Relaxed structures: P2/c InNbO4(010) on P21 Te2O5(001)

1 cell of InNbO4(010) on 1 of Te2O5(001), with [100] along [010]; the film is strained by +4.5% and −3.6% in the plane and +0.3% along its normal. The learned potential PET-MAD placed the film on the substrate, for up to three pairs of terminations. DFT then relaxed up to 6 Å on each side of the interface, with the rest of the substrate held and the rest of the film rigid, and the same atoms of each slab alone.

The interface (8 In, 8 Nb, 62 O and 12 Te atoms), relaxed in r2SCAN+rVV10:
90
Lattice="4.6808 0 0 0 5.3706 0 0 0 60.48" pbc="T T F"
O 1.762 0.84 7.158
Te 0.272 1.297 8.044
O 0.951 2.681 9.271
O 0.422 5.297 9.426
O 2.999 1.237 10.243
O 3.069 3.908 10.28
Te 1.829 2.623 10.956
Te 4.152 5.284 11.104
O 0.676 1.296 11.8
O 0.733 3.983 11.775
O 2.795 2.541 12.616
O 3.325 5.239 12.797
Te 2.35 1.25 13.976
O 3.993 1.565 14.813
O 1.652 2.97 14.91
Te 0.009 3.286 15.746
O 0.985 4.667 16.926
O 0.438 2.013 17.109
O 3.051 0.617 17.948
O 3.064 3.296 17.91
Te 1.836 4.66 18.579
Te 4.176 1.944 18.771
O 0.71 0.617 19.402
O 0.724 3.308 19.44
O 2.779 4.591 20.241
O 3.325 1.937 20.424
Te 2.35 3.318 21.604
O 3.993 3.634 22.44
O 1.652 5.039 22.537
Te 0.009 5.354 23.374
O 0.953 1.362 24.583
O 0.404 4.067 24.735
O 3.037 0.016 25.583
O 2.951 2.737 25.614
Te 1.773 1.353 26.263
Te 4.143 4.016 26.403
O 0.613 2.665 27.062
O 0.684 5.34 27.097
O 2.708 1.37 27.902
O 3.315 4.008 28.135
Te 2.704 0.026 29.328
O 4.275 0.854 29.819
O 3.295 4.356 31.387
O 1.139 2.49 31.518
In 4.592 0.765 31.889
Nb 2.226 3.406 32.646
O 3.291 1.782 33.105
O 1.2 5.08 33.075
O 1.219 2.405 34.307
O 3.271 4.462 34.283
Nb 2.242 0.741 34.698
In 4.571 3.428 35.584
O 3.446 1.556 35.889
O 1.029 5.295 35.881
O 1.025 2.612 37.296
O 3.442 4.241 37.3
In 4.574 0.741 37.586
Nb 2.232 3.426 38.492
O 3.249 1.749 38.874
O 1.218 5.106 38.877
O 1.215 2.42 40.098
O 3.248 4.435 40.099
Nb 2.232 0.742 40.481
In 4.572 3.427 41.389
O 3.443 1.555 41.676
O 1.024 5.298 41.676
O 1.025 2.612 43.095
O 3.442 4.241 43.099
In 4.574 0.741 43.385
Nb 2.232 3.426 44.291
O 3.249 1.749 44.673
O 1.218 5.106 44.676
O 1.215 2.42 45.897
O 3.248 4.435 45.898
Nb 2.232 0.742 46.28
In 4.572 3.427 47.188
O 3.443 1.555 47.475
O 1.024 5.298 47.475
O 1.019 2.61 48.874
O 3.447 4.243 48.877
In 4.574 0.742 49.2
Nb 2.233 3.425 50.042
O 3.259 1.783 50.474
O 1.207 5.076 50.477
O 1.198 2.354 51.656
O 3.261 4.497 51.659
Nb 2.222 0.736 52.18
In 4.566 3.42 52.765
O 3.351 1.758 53.271
O 1.098 5.086 53.273

The strained slab of P2/c InNbO4(010) alone (8 In, 8 Nb and 32 O atoms), relaxed in r2SCAN+rVV10:
48
Lattice="4.6808 0 0 0 5.3706 0 0 0 35.84" pbc="T T F"
O 1.077 2.415 7.034
O 3.325 4.446 7.034
In 4.541 0.744 7.522
Nb 2.201 3.43 8.132
O 3.245 1.819 8.653
O 1.161 5.045 8.653
O 1.177 2.396 9.825
O 3.23 4.47 9.826
Nb 2.204 0.746 10.252
In 4.543 3.432 11.108
O 3.414 1.564 11.427
O 0.993 5.299 11.428
O 0.995 2.617 12.829
O 3.413 4.246 12.832
In 4.545 0.746 13.119
Nb 2.203 3.431 14.025
O 3.22 1.754 14.407
O 1.188 5.111 14.409
O 1.186 2.425 15.631
O 3.219 4.44 15.631
Nb 2.202 0.747 16.014
In 4.543 3.432 16.922
O 3.414 1.56 17.209
O 0.995 5.303 17.209
O 0.995 2.617 18.628
O 3.413 4.246 18.632
In 4.545 0.746 18.918
Nb 2.203 3.431 19.824
O 3.22 1.754 20.206
O 1.188 5.111 20.209
O 1.186 2.425 21.43
O 3.219 4.44 21.43
Nb 2.202 0.747 21.813
In 4.543 3.432 22.721
O 3.414 1.56 23.008
O 0.995 5.303 23.008
O 0.99 2.615 24.407
O 3.418 4.248 24.41
In 4.544 0.747 24.733
Nb 2.204 3.43 25.574
O 3.23 1.788 26.007
O 1.178 5.081 26.01
O 1.168 2.359 27.189
O 3.231 4.502 27.191
Nb 2.192 0.741 27.713
In 4.537 3.425 28.297
O 3.322 1.763 28.803
O 1.069 5.091 28.806
